Relaxed structures from a DFT study of interstitial H near the interface of SiO2 on the polar faces of 4H-SiC

They can include metastable forms and reference structures, such as a clean host or a free molecule. Learned potentials proposed many of the starting structures, and made any amorphous part.

A periodic cell (C91H9O63Si120, net moment 1 μB), relaxed in HSE06:
283
Lattice="11.0972 0 0 -0.4268 11.089 0 -0.8096 0.6209 25.9901" pbc="T T T"
C 4.057 4.618 0.46
C 3.158 7.643 0.59
C 7.968 1.047 0.742
C 4.937 1.641 0.651
C 7.048 3.881 0.746
C 0.965 5.298 0.692
C 6.182 6.873 0.659
C 8.277 9.033 0.702
C 10.853 0.117 0.778
C 1.888 2.382 0.771
C 10.017 3.054 0.8
C 9.188 6.069 0.811
C 0.182 8.293 0.812
C 5.31 9.84 0.752
C 2.321 10.566 0.763
Si 2.749 5.854 1.107
Si 3.629 2.902 1.228
Si 5.744 5.129 1.226
Si 7.859 7.324 1.344
Si 4.881 8.096 1.267
Si 1.897 8.823 1.338
Si 7.036 10.329 1.272
Si 1.462 0.664 1.39
Si 6.6 2.18 1.353
Si 0.61 3.584 1.39
Si 8.738 4.321 1.393
Si -0.22 6.583 1.435
Si 9.982 9.502 1.384
Si 4.038 11.049 1.363
Si 9.635 1.368 1.509
C 2.676 5.823 3.073
Si 4.441 6.338 3.118
C 6.594 2.152 3.241
C 3.621 2.906 3.166
C 5.767 5.072 3.15
C 7.868 7.32 3.235
C 4.887 8.123 3.173
C 1.908 8.802 3.235
C 7.034 10.311 3.195
C 4.035 11.039 3.245
C 1.47 0.668 3.27
C 9.601 1.389 3.343
C 0.617 3.608 3.27
C 8.734 4.358 3.268
C -0.227 6.573 3.293
C 9.999 9.522 3.266
Si 5.31 3.389 3.845
Si 2.337 4.127 3.825
Si 6.588 8.572 3.837
Si 6.172 0.429 3.863
Si 3.187 1.183 3.86
Si 0.21 1.896 3.926
Si 8.297 2.635 3.895
Si 10.444 4.845 3.895
Si 7.435 5.595 3.855
Si 1.492 7.071 3.854
Si 9.577 7.804 3.89
Si 3.607 9.308 3.867
Si 0.62 10.025 3.885
Si 8.725 10.751 3.903
H 4.4 6.396 4.918
C 2.346 4.135 5.743
C 6.584 8.567 5.744
C 6.17 0.42 5.758
C 3.186 1.178 5.765
C 0.202 1.899 5.801
C 8.297 2.634 5.776
C 5.313 3.39 5.751
C 10.442 4.85 5.775
C 7.437 5.597 5.752
C 1.498 7.071 5.755
C 9.582 7.808 5.775
C 3.611 9.303 5.768
C 0.623 10.029 5.78
C 8.724 10.755 5.785
C 4.454 6.353 5.998
Si 1.483 0.67 6.408
Si 9.579 1.397 6.39
Si 6.586 2.14 6.384
Si 3.614 2.898 6.395
Si 0.639 3.631 6.387
Si 8.727 4.362 6.379
Si 5.753 5.093 6.421
Si -0.218 6.579 6.376
Si 7.861 7.33 6.369
Si 4.894 8.107 6.444
Si 1.909 8.799 6.397
Si 10.01 9.532 6.404
Si 7.015 10.282 6.402
Si 4.038 11.032 6.396
Si 2.729 5.838 6.455
C 7.859 7.336 8.246
C 1.48 0.673 8.298
C 9.577 1.393 8.263
C 6.581 2.129 8.268
C 3.614 2.891 8.295
C 0.644 3.631 8.267
C 8.731 4.359 8.259
C 5.737 5.106 8.29
C 2.742 5.841 8.333
C -0.214 6.584 8.255
C 4.891 8.086 8.319
C 1.908 8.799 8.289
C 10.011 9.537 8.288
C 7.014 10.284 8.296
C 4.036 11.026 8.296
Si 9.161 6.118 8.834
Si 7.876 0.921 8.924
Si 4.882 1.657 8.95
Si 1.909 2.404 8.933
Si 10.04 3.107 8.856
Si 6.998 3.853 8.862
Si 4.032 4.608 8.944
Si 1.04 5.346 8.94
Si 6.167 6.836 8.915
Si 3.185 7.573 8.944
Si 0.197 8.303 8.91
Si 8.296 9.05 8.912
Si 2.332 10.527 8.924
Si -0.664 11.269 8.914
Si 5.311 9.8 8.952
C 10.052 3.095 10.717
C 6.986 3.845 10.707
C 9.16 6.123 10.681
C 7.878 0.925 10.834
C 1.907 2.413 10.838
C 4.037 4.611 10.844
C 1.044 5.343 10.841
C 6.166 6.833 10.805
C 3.191 7.572 10.842
C 0.193 8.296 10.799
C 8.294 9.048 10.806
C 5.31 9.793 10.848
C 2.327 10.527 10.812
C -0.669 11.276 10.805
C 4.879 1.654 10.878
Si 8.735 4.356 11.105
Si 1.471 0.678 11.415
Si 5.773 5.093 11.405
Si -0.262 6.564 11.411
Si 7.883 7.302 11.401
Si 1.894 8.803 11.431
Si 10.012 9.545 11.403
Si 9.587 1.427 11.462
Si 6.606 2.164 11.465
Si 3.6 2.902 11.514
Si 0.601 3.621 11.47
Si 2.761 5.846 11.469
Si 4.901 8.065 11.481
Si 7.022 10.284 11.453
Si 4.02 11.003 11.494
C 8.741 4.34 12.827
C 1.474 0.68 13.272
C 5.818 5.082 13.282
C -0.287 6.534 13.309
C 7.901 7.27 13.294
C 1.875 8.799 13.302
C 10.015 9.56 13.271
C 7.02 10.282 13.339
C 9.582 1.454 13.437
C 6.62 2.178 13.395
C 0.562 3.626 13.419
C 2.783 5.861 13.37
C 4.918 8.057 13.419
C 4.016 10.982 13.413
C 3.581 2.922 13.472
Si 7.639 5.437 13.803
Si 8.356 2.882 13.884
Si 10.194 4.793 13.856
Si 4.554 6.299 13.933
Si 1.419 7.074 13.904
Si 9.595 7.817 13.856
Si 0.615 10.048 13.891
Si 8.729 10.777 13.938
Si 6.167 0.429 13.975
Si 3.158 1.149 13.972
Si 0.223 1.874 14
Si 5.347 3.415 13.972
Si 2.244 4.197 14.048
Si 6.664 8.528 13.97
Si 3.552 9.217 14.043
C 8.72 4.407 15.143
H 1.257 7.147 15.351
O 9.54 7.948 15.485
O 0.665 10.215 15.534
O 6.054 0.436 15.59
O 2.947 1.028 15.6
O 5.506 3.629 15.601
O 4.788 6.162 15.56
O 6.992 8.563 15.599
O 8.736 10.514 15.567
O 0.424 1.658 15.659
O 1.985 4.485 15.662
O 3.317 8.939 15.658
Si 8.487 9.005 16.133
Si 1.524 0.544 16.225
H 8.703 4.447 16.228
Si 5.175 4.913 16.528
H 10.394 1.769 17.087
Si 2.389 5.135 17.097
O 2.432 6.749 17.095
Si 3.066 8.244 17.117
Si 6.211 0.748 17.152
O 7.443 1.773 17.321
O 3.867 4.572 17.41
O 4.88 1.463 17.748
O 6.257 5.275 17.664
O 8.744 8.947 17.7
O 4.523 8.186 17.797
O 1.217 11.491 17.824
O 10.009 1.551 17.945
O 6.057 10.406 17.872
O 2.071 9.095 18.067
O 1.488 4.583 18.32
Si 8.598 2.158 18.381
O 8.701 3.779 18.505
Si 5.564 9.069 18.644
O 8.931 6.477 18.709
Si 8.376 7.984 18.939
Si 1.466 10.316 18.94
O 6.766 8.071 19.046
Si 4.537 2.215 19.144
O 2.975 2.6 19.267
Si 5.863 5.035 19.258
O 5.462 3.484 19.423
Si 8.681 5.07 19.483
Si 1.869 3.704 19.64
H 4.817 5.936 19.732
O 0.054 10.015 19.65
O 8.165 1.461 19.774
O 4.845 9.553 19.991
O 7.209 5.222 20.137
O 0.516 2.999 20.18
O 2.495 10.654 20.166
O 4.94 1.16 20.288
O 9.036 8.587 20.267
O 9.776 4.846 20.64
Si 4.044 10.762 20.673
Si 10.079 9.686 20.811
O 2.422 4.653 20.858
Si 8.665 1.162 21.273
Si -0.523 3.591 21.284
O 9.236 10.974 21.303
O 9.533 2.456 21.731
O 1.034 6.687 21.746
O -0.246 9.013 22.065
O 7.341 0.936 22.196
Si 1.644 5.24 22.158
O 4.516 10.675 22.22
O 0.407 4.209 22.477
Si 0.184 7.629 22.75
Si 5.623 11.524 23.061
O 9.956 6.794 23.209
O 2.535 5.489 23.482
O 5.222 1.558 23.843
O 1.151 7.916 24.02
O 8.804 4.461 24.119
O 4.146 3.698 24.202
O 9.761 2.043 24.336
O 5.071 6.007 24.284
O 3.939 8.207 24.257
O 6.687 8.261 24.252
O 2.37 10.135 24.314
O 6.176 10.658 24.292
O 0 11.266 24.348
O 2.626 1.6 24.382
O 8.719 10.386 24.352
Si 9.565 5.878 24.474
Si 3.686 5.167 24.576
Si 2.437 8.581 24.739
Si 4.085 2.211 24.754
Si 5.328 7.529 24.788
Si 7.323 9.677 24.833
Si 1.5 11.336 24.91
Si 9.633 11.64 24.905
Si 8.794 3.126 25.067
O -0.127 5.651 25.283
O 7.454 2.135 25.356
O 8.54 6.767 25.366
H 6.296 4.458 25.643
H 0.992 3.01 25.667
H -0.649 8.87 25.708
H 4.48 10.514 25.652

A periodic cell (C91H9O63Si120, net moment 1 μB), relaxed in HSE06:
283
Lattice="11.0972 0 0 -0.4268 11.089 0 -0.8096 0.6209 25.9901" pbc="T T T"
C 4.062 4.635 0.508
C 3.167 7.627 0.634
C 7.964 1.051 0.745
C 4.936 1.637 0.659
C 0.968 5.302 0.728
C 6.157 6.864 0.708
C 8.272 9.034 0.713
C 10.851 0.117 0.781
C 1.887 2.385 0.774
C 10.014 3.055 0.805
C 7.032 3.894 0.792
C 9.185 6.07 0.817
C 0.179 8.292 0.81
C 5.306 9.824 0.786
C 2.318 10.567 0.767
Si 3.629 2.9 1.244
Si 2.75 5.85 1.169
Si 5.735 5.133 1.303
Si 4.879 8.091 1.331
Si 1.891 8.825 1.343
Si 7.034 10.331 1.282
Si 1.46 0.665 1.393
Si 6.597 2.179 1.364
Si 0.607 3.582 1.398
Si 8.737 4.323 1.404
Si -0.224 6.587 1.448
Si 7.854 7.324 1.359
Si 9.98 9.502 1.388
Si 4.034 11.046 1.372
Si 9.633 1.368 1.512
C 2.747 5.826 3.109
C 6.594 2.154 3.248
C 3.622 2.898 3.171
C 5.726 5.115 3.204
C 7.879 7.321 3.241
C 4.896 8.081 3.206
C 1.891 8.822 3.222
C 7.035 10.318 3.2
C 1.468 0.673 3.272
C 9.602 1.391 3.345
C 0.618 3.611 3.274
C 8.736 4.36 3.274
C -0.218 6.575 3.3
C 9.996 9.524 3.269
C 4.035 11.037 3.25
Si 5.309 3.391 3.849
Si 2.341 4.124 3.824
Si 4.437 6.354 3.823
Si 6.597 8.576 3.838
Si 6.169 0.431 3.868
Si 3.186 1.179 3.863
Si 0.21 1.899 3.93
Si 8.298 2.636 3.898
Si 10.446 4.848 3.899
Si 7.436 5.597 3.86
Si 1.515 7.079 3.852
Si 9.584 7.805 3.894
Si 3.603 9.298 3.866
Si 0.615 10.032 3.884
Si 8.725 10.754 3.907
H 3.175 7.536 4.656
C 5.313 3.381 5.75
C 2.344 4.126 5.738
C 4.458 6.34 5.745
C 6.591 8.568 5.739
C 6.17 0.418 5.76
C 3.184 1.175 5.765
C 0.201 1.899 5.802
C 8.297 2.633 5.777
C 10.442 4.85 5.777
C 7.443 5.597 5.751
C 1.487 7.073 5.766
C 9.583 7.809 5.776
C 3.608 9.31 5.773
C 0.62 10.033 5.78
C 8.723 10.756 5.786
Si 1.482 0.671 6.408
Si 9.579 1.397 6.39
Si 6.586 2.138 6.382
Si 3.614 2.894 6.391
Si 0.641 3.63 6.385
Si 8.728 4.362 6.377
Si 5.737 5.106 6.369
Si 2.761 5.838 6.4
Si -0.226 6.578 6.38
Si 7.864 7.33 6.366
Si 4.891 8.071 6.385
Si 1.902 8.805 6.404
Si 10.009 9.534 6.404
Si 7.015 10.28 6.401
Si 4.038 11.035 6.398
C 7.861 7.336 8.241
C 1.48 0.673 8.297
C 9.577 1.393 8.261
C 6.581 2.128 8.264
C 3.614 2.888 8.29
C 0.646 3.631 8.262
C 8.732 4.36 8.254
C 5.728 5.114 8.25
C 2.759 5.843 8.291
C -0.213 6.584 8.254
C 4.888 8.068 8.274
C 1.906 8.801 8.289
C 10.012 9.538 8.287
C 7.014 10.283 8.291
C 4.035 11.025 8.293
Si 6.993 3.859 8.841
Si 9.161 6.117 8.83
Si 7.875 0.921 8.92
Si 4.883 1.655 8.946
Si 1.911 2.404 8.929
Si 10.041 3.108 8.852
Si 4.035 4.609 8.925
Si 1.052 5.348 8.918
Si 6.165 6.834 8.895
Si 3.189 7.569 8.923
Si 0.197 8.304 8.908
Si 8.296 9.049 8.907
Si 5.309 9.788 8.928
Si 2.332 10.527 8.922
Si -0.664 11.269 8.912
C 10.053 3.095 10.712
C 6.983 3.849 10.689
C 9.162 6.123 10.676
C 7.878 0.925 10.828
C 1.908 2.412 10.833
C 4.039 4.611 10.828
C 1.052 5.344 10.824
C 6.166 6.832 10.789
C 3.193 7.57 10.825
C 0.194 8.297 10.795
C 8.295 9.048 10.8
C 5.309 9.787 10.83
C 2.328 10.527 10.808
C -0.668 11.277 10.802
C 4.88 1.653 10.872
Si 8.733 4.356 11.094
Si 1.472 0.678 11.411
Si 5.772 5.095 11.392
Si -0.258 6.563 11.4
Si 7.882 7.301 11.391
Si 1.897 8.802 11.422
Si 10.013 9.545 11.398
Si 7.02 10.283 11.443
Si 9.587 1.428 11.457
Si 6.606 2.166 11.454
Si 3.601 2.903 11.505
Si 0.604 3.623 11.461
Si 2.765 5.845 11.457
Si 4.902 8.063 11.468
Si 4.022 11.001 11.485
C 8.74 4.339 12.817
C 1.476 0.679 13.267
C 5.818 5.083 13.27
C -0.285 6.532 13.299
C 7.901 7.27 13.284
C 1.878 8.797 13.295
C 10.016 9.559 13.265
C 7.02 10.282 13.33
C 9.583 1.454 13.431
C 6.621 2.179 13.384
C 0.564 3.627 13.411
C 2.784 5.86 13.36
C 4.919 8.057 13.407
C 4.019 10.982 13.406
C 3.582 2.923 13.464
Si 10.193 4.793 13.846
Si 7.639 5.437 13.793
Si 9.596 7.815 13.846
Si 8.356 2.883 13.875
Si 4.556 6.299 13.923
Si 1.421 7.073 13.896
Si 0.618 10.047 13.885
Si 8.729 10.776 13.931
Si 6.169 0.431 13.968
Si 3.16 1.149 13.964
Si 0.224 1.874 13.994
Si 5.349 3.416 13.962
Si 2.246 4.198 14.043
Si 6.664 8.527 13.961
Si 3.555 9.216 14.036
C 8.72 4.408 15.133
H 1.26 7.144 15.343
O 9.54 7.944 15.476
O 0.669 10.215 15.528
O 6.062 0.446 15.584
O 2.95 1.028 15.593
O 5.512 3.631 15.592
O 4.793 6.163 15.551
O 6.993 8.562 15.591
O 8.735 10.512 15.56
O 0.426 1.658 15.654
O 1.989 4.487 15.658
O 3.324 8.939 15.652
Si 8.488 9.003 16.125
Si 1.527 0.544 16.219
H 8.703 4.449 16.218
Si 5.182 4.915 16.519
Si 6.215 0.753 17.148
H 10.394 1.769 17.087
Si 2.396 5.138 17.094
O 2.439 6.752 17.088
Si 3.072 8.247 17.112
O 7.446 1.777 17.328
O 3.875 4.573 17.402
O 4.882 1.466 17.743
O 6.265 5.278 17.654
O 8.749 8.945 17.692
O 4.527 8.191 17.797
O 1.22 11.493 17.819
O 10.014 1.551 17.947
O 6.059 10.41 17.866
O 2.075 9.098 18.063
O 1.503 4.593 18.327
Si 8.604 2.16 18.386
O 8.709 3.781 18.511
Si 5.57 9.073 18.642
O 8.94 6.481 18.711
Si 8.384 7.989 18.936
Si 1.474 10.32 18.937
O 6.774 8.076 19.043
Si 4.545 2.22 19.141
Si 5.87 5.04 19.248
O 2.985 2.609 19.274
O 5.473 3.488 19.415
Si 8.687 5.074 19.487
Si 1.881 3.715 19.649
H 4.822 5.939 19.72
O 0.066 10.02 19.657
O 8.174 1.463 19.781
O 4.857 9.558 19.992
O 7.212 5.229 20.132
O 0.526 3.012 20.186
O 2.507 10.66 20.158
O 4.953 1.166 20.284
O 9.044 8.595 20.263
O 9.778 4.852 20.649
Si 4.054 10.769 20.67
Si 10.089 9.689 20.816
O 2.434 4.659 20.874
Si 8.674 1.165 21.281
Si -0.516 3.599 21.292
O 9.246 10.977 21.311
O 9.544 2.459 21.737
O 1.054 6.696 21.766
O -0.24 9.012 22.071
O 7.35 0.939 22.206
Si 1.656 5.245 22.176
O 4.519 10.686 22.22
O 0.414 4.217 22.486
Si 0.196 7.634 22.766
Si 5.626 11.531 23.065
O 9.973 6.793 23.224
O 2.537 5.494 23.51
O 5.226 1.571 23.843
O 1.149 7.921 24.048
O 8.829 4.464 24.129
O 4.127 3.703 24.24
O 9.755 2.037 24.342
O 5.077 6 24.32
O 3.936 8.191 24.285
O 6.677 8.253 24.301
O 2.377 10.121 24.347
O 6.169 10.656 24.297
O 2.631 1.589 24.381
O 8.713 10.383 24.361
O 0 11.26 24.352
Si 9.588 5.88 24.492
Si 3.684 5.176 24.614
Si 4.085 2.207 24.763
Si 5.318 7.519 24.833
Si 2.44 8.568 24.776
Si 7.315 9.68 24.849
Si 1.5 11.33 24.917
Si 9.633 11.635 24.91
Si 8.795 3.126 25.072
O -0.102 5.668 25.309
O 7.445 2.149 25.36
O 8.552 6.765 25.375
H 0.995 3.014 25.67
H 6.254 4.501 25.688
H -0.659 8.864 25.707
H 4.468 10.463 25.684

A periodic cell (C91H9O63Si120, charge -1), relaxed in HSE06:
283
Lattice="11.0972 0 0 -0.4268 11.089 0 -0.8096 0.6209 25.9901" pbc="T T T"
C 4.066 4.632 0.501
C 3.169 7.628 0.631
C 7.962 1.053 0.747
C 4.936 1.634 0.659
C 0.968 5.303 0.721
C 6.163 6.861 0.7
C 8.271 9.035 0.713
C 10.85 0.118 0.781
C 1.887 2.387 0.773
C 10.012 3.058 0.804
C 7.03 3.898 0.8
C 9.19 6.072 0.824
C 0.174 8.29 0.799
C 5.306 9.829 0.773
C 2.318 10.571 0.757
Si 3.631 2.9 1.247
Si 2.749 5.842 1.166
Si 5.73 5.138 1.324
Si 4.889 8.094 1.325
Si 1.883 8.829 1.335
Si 7.03 10.332 1.284
Si 1.462 0.667 1.394
Si 6.595 2.182 1.371
Si 0.608 3.587 1.4
Si 8.735 4.327 1.413
Si 7.856 7.322 1.364
Si 9.981 9.5 1.39
Si 4.032 11.04 1.385
Si 9.632 1.37 1.514
Si -0.215 6.589 1.464
C 2.74 5.79 3.071
C 3.623 2.887 3.171
C 5.705 5.135 3.217
C 7.889 7.321 3.244
C 4.932 8.092 3.177
C 1.865 8.851 3.191
C 7.036 10.324 3.199
C 1.464 0.681 3.27
C 9.6 1.393 3.345
C 6.589 2.155 3.252
C 0.612 3.61 3.274
C 8.735 4.364 3.28
C -0.186 6.584 3.311
C 9.99 9.527 3.268
C 4.028 11.011 3.258
Si 5.306 3.406 3.846
Si 2.341 4.12 3.808
Si 6.603 8.576 3.826
Si 6.155 0.424 3.863
Si 3.193 1.164 3.858
Si 0.208 1.903 3.925
Si 8.294 2.639 3.896
Si 10.454 4.866 3.896
Si 7.42 5.6 3.857
Si 4.367 6.418 3.85
Si 1.614 7.105 3.88
Si 9.602 7.796 3.89
Si 3.583 9.216 3.88
Si 0.61 10.036 3.87
Si 8.721 10.755 3.902
H 3.175 7.543 4.452
C 2.343 4.125 5.731
C 6.59 8.566 5.735
C 6.169 0.416 5.76
C 3.183 1.174 5.765
C 0.199 1.899 5.801
C 8.295 2.632 5.778
C 5.313 3.378 5.751
C 10.441 4.848 5.779
C 7.444 5.595 5.754
C 4.47 6.326 5.761
C 1.469 7.066 5.782
C 9.581 7.808 5.778
C 3.607 9.314 5.781
C 0.618 10.031 5.774
C 8.721 10.756 5.785
Si 1.481 0.667 6.398
Si 9.577 1.396 6.384
Si 6.583 2.135 6.375
Si 3.611 2.894 6.381
Si 0.642 3.632 6.376
Si 8.727 4.362 6.371
Si 5.734 5.105 6.368
Si 2.762 5.846 6.387
Si -0.225 6.577 6.378
Si 7.861 7.329 6.357
Si 4.882 8.063 6.371
Si 1.904 8.794 6.39
Si 10.01 9.531 6.394
Si 7.011 10.275 6.391
Si 4.035 11.027 6.391
C 7.859 7.333 8.24
C 1.478 0.671 8.294
C 9.576 1.391 8.26
C 6.58 2.126 8.264
C 3.613 2.886 8.288
C 0.645 3.629 8.26
C 8.73 4.356 8.256
C 5.73 5.107 8.257
C 2.758 5.839 8.291
C -0.22 6.58 8.26
C 4.887 8.065 8.274
C 1.904 8.799 8.288
C 10.01 9.536 8.285
C 7.013 10.28 8.289
C 4.034 11.024 8.295
Si 10.04 3.106 8.845
Si 6.992 3.855 8.838
Si 9.158 6.115 8.826
Si 7.873 0.917 8.912
Si 4.881 1.653 8.938
Si 1.91 2.402 8.92
Si 4.034 4.608 8.917
Si 1.05 5.347 8.911
Si 6.163 6.831 8.887
Si 3.187 7.566 8.914
Si 0.196 8.3 8.9
Si 8.295 9.046 8.899
Si 5.307 9.785 8.92
Si 2.331 10.524 8.914
Si -0.664 11.266 8.904
C 10.052 3.092 10.71
C 6.983 3.845 10.69
C 9.158 6.12 10.677
C 7.877 0.922 10.826
C 1.907 2.409 10.831
C 4.037 4.608 10.827
C 1.05 5.341 10.823
C 6.164 6.829 10.788
C 3.191 7.567 10.824
C 0.191 8.295 10.794
C 8.294 9.045 10.798
C 5.308 9.784 10.828
C 2.326 10.525 10.806
C -0.669 11.274 10.799
C 4.879 1.651 10.871
Si 8.731 4.353 11.09
Si 1.471 0.675 11.405
Si 9.586 1.425 11.449
Si 6.605 2.163 11.449
Si 5.771 5.091 11.386
Si 2.763 5.843 11.45
Si -0.26 6.56 11.393
Si 7.88 7.298 11.385
Si 1.895 8.799 11.415
Si 10.012 9.542 11.391
Si 7.019 10.279 11.436
Si 3.6 2.901 11.498
Si 0.603 3.62 11.453
Si 4.899 8.06 11.46
Si 4.021 10.998 11.477
C 8.739 4.335 12.814
C 1.474 0.676 13.265
C 5.817 5.079 13.268
C -0.287 6.529 13.297
C 7.899 7.267 13.282
C 1.876 8.794 13.292
C 10.014 9.556 13.263
C 7.019 10.278 13.328
C 9.581 1.451 13.43
C 6.62 2.176 13.383
C 0.562 3.624 13.41
C 2.783 5.857 13.358
C 4.918 8.054 13.405
C 4.018 10.979 13.403
C 3.58 2.92 13.463
Si 10.192 4.79 13.841
Si 7.638 5.434 13.788
Si 9.594 7.812 13.841
Si 8.355 2.879 13.871
Si 4.554 6.296 13.917
Si 1.419 7.069 13.89
Si 0.616 10.044 13.879
Si 8.728 10.773 13.925
Si 6.168 0.428 13.962
Si 3.159 1.145 13.959
Si 0.223 1.871 13.989
Si 5.347 3.413 13.957
Si 2.245 4.195 14.037
Si 6.663 8.524 13.956
Si 3.554 9.213 14.029
C 8.719 4.405 15.13
H 1.261 7.141 15.338
O 4.79 6.16 15.548
O 9.539 7.941 15.473
O 0.667 10.21 15.526
O 6.062 0.441 15.581
O 2.949 1.024 15.59
O 5.509 3.627 15.59
O 6.99 8.559 15.588
O 3.323 8.939 15.65
O 8.734 10.51 15.558
O 0.424 1.654 15.652
O 1.99 4.483 15.657
Si 8.486 8.999 16.119
Si 1.525 0.539 16.213
H 8.701 4.446 16.215
Si 5.181 4.913 16.513
Si 6.213 0.749 17.142
H 10.391 1.762 17.074
Si 2.397 5.135 17.089
O 2.439 6.749 17.087
Si 3.071 8.245 17.107
O 7.443 1.774 17.326
O 3.876 4.572 17.402
O 6.264 5.276 17.649
O 4.88 1.464 17.737
O 8.747 8.941 17.687
O 4.527 8.188 17.793
O 1.219 11.487 17.815
O 10.013 1.55 17.937
O 6.058 10.408 17.864
O 2.075 9.093 18.061
O 1.504 4.592 18.323
Si 8.604 2.155 18.383
O 8.707 3.777 18.509
Si 5.568 9.071 18.638
O 8.938 6.476 18.708
Si 8.383 7.985 18.931
Si 1.473 10.316 18.934
O 6.772 8.073 19.039
Si 4.543 2.216 19.135
Si 5.869 5.035 19.242
O 2.983 2.608 19.268
O 5.474 3.483 19.407
Si 8.687 5.069 19.486
Si 1.88 3.715 19.648
H 4.821 5.933 19.715
O 0.065 10.014 19.653
O 8.178 1.454 19.776
O 4.854 9.555 19.987
O 7.21 5.225 20.128
O 0.524 3.011 20.178
O 2.507 10.658 20.154
O 4.952 1.161 20.275
O 9.044 8.591 20.257
O 9.778 4.847 20.646
Si 4.054 10.766 20.671
Si 10.091 9.681 20.817
O 2.433 4.657 20.87
Si 8.674 1.158 21.28
Si -0.514 3.595 21.291
O 9.246 10.97 21.304
O 9.545 2.453 21.727
O 1.048 6.684 21.764
O -0.238 9.001 22.065
O 7.346 0.936 22.194
Si 1.66 5.239 22.181
O 4.522 10.684 22.215
O 0.419 4.206 22.481
Si 0.196 7.625 22.773
Si 5.626 11.531 23.069
O 9.966 6.791 23.222
O 2.544 5.484 23.507
O 5.225 1.571 23.835
O 1.157 7.914 24.041
O 8.826 4.462 24.121
O 4.136 3.699 24.233
O 9.744 2.036 24.337
O 5.077 6.002 24.301
O 3.938 8.194 24.28
O 6.676 8.257 24.291
O 2.366 10.118 24.334
O 6.176 10.657 24.291
O -0.001 11.272 24.343
O 2.638 1.587 24.368
O 8.714 10.384 24.357
Si 9.579 5.879 24.497
Si 3.693 5.172 24.619
Si 4.087 2.207 24.769
Si 5.321 7.517 24.833
Si 2.443 8.569 24.781
Si 7.318 9.677 24.854
Si 1.501 11.334 24.915
Si 9.633 11.637 24.913
Si 8.79 3.128 25.076
O -0.11 5.67 25.301
O 7.438 2.155 25.359
O 8.54 6.758 25.377
H 0.996 3.018 25.67
H 6.25 4.51 25.696
H -0.681 8.853 25.697
H 4.466 10.483 25.673
